Relaxed point defects in Ir2Ga (P4/mmm)

Each is one defect in a periodic cell, named by the atoms that it adds and removes. Nearby atoms may have rearranged, and its site needn't be the most stable one. Unless it was free, the lattice is the bulk crystal's, which may come from another functional.

One Ir vacancy (Ga24Ir47), relaxed in r2SCAN:
71
Lattice="5.5828 -8.3742 0 5.5828 8.3742 0 8.3742 2.7914 10.8391" pbc="T T T"
Ir 2.789 -2.784 0.005
Ir 8.377 -2.784 0.003
Ir 2.705 -0.001 -0.001
Ir 5.583 0 0
Ir 8.461 0.001 0.001
Ir 5.582 2.823 0.002
Ir 5.583 5.701 0.003
Ga 6.967 -6.996 1.734
Ga 6.986 -4.198 1.737
Ga 4.183 -1.404 1.741
Ga 6.983 -1.407 1.741
Ga 9.782 -1.378 1.737
Ga 4.18 1.405 1.739
Ga 6.985 1.406 1.738
Ga 9.782 1.378 1.732
Ga 4.179 4.194 1.738
Ga 6.986 4.194 1.736
Ga 9.763 4.175 1.735
Ga 6.966 7 1.736
Ir 5.583 0.004 3.54
Ir 11.165 0.004 3.499
Ir 8.372 -5.581 3.563
Ir 5.583 -2.792 3.557
Ir 8.376 -2.791 3.56
Ir 11.165 -2.8 3.552
Ir 8.37 0.003 3.552
Ir 5.586 2.794 3.558
Ir 8.376 2.793 3.569
Ir 11.163 2.801 3.553
Ir 8.373 5.584 3.556
Ir 8.379 8.379 3.555
Ir 9.773 -4.185 5.425
Ir 6.981 -1.392 5.415
Ir 9.773 -1.391 5.412
Ir 12.559 -1.396 5.412
Ir 4.187 1.396 5.42
Ir 6.984 1.397 5.422
Ir 9.77 1.396 5.42
Ir 12.556 1.394 5.417
Ir 6.981 4.188 5.427
Ir 9.767 4.182 5.427
Ir 12.559 4.183 5.424
Ir 9.767 6.977 5.414
Ir 11.161 -5.587 7.284
Ir 11.167 -2.792 7.283
Ir 8.377 -0.01 7.286
Ir 11.164 -0.001 7.27
Ir 13.954 -0.003 7.281
Ir 8.374 2.787 7.34
Ir 11.17 2.788 7.287
Ir 13.957 2.787 7.299
Ir 8.374 5.591 7.287
Ir 11.164 5.582 7.279
Ir 13.957 5.583 7.282
Ir 11.168 8.372 7.277
Ga 12.574 -4.209 9.103
Ga 9.777 -1.384 9.104
Ga 12.554 -1.402 9.103
Ga 15.361 -1.402 9.101
Ga 9.757 1.413 9.107
Ga 12.554 1.386 9.101
Ga 15.359 1.386 9.1
Ga 9.758 4.169 9.102
Ga 12.557 4.198 9.099
Ga 15.357 4.195 9.099
Ga 12.554 6.989 9.102
Ga 12.573 9.787 9.105
Ir 13.957 -2.909 10.836
Ir 13.958 -0.031 10.837
Ir 11.162 5.575 10.836
Ir 16.75 5.576 10.834
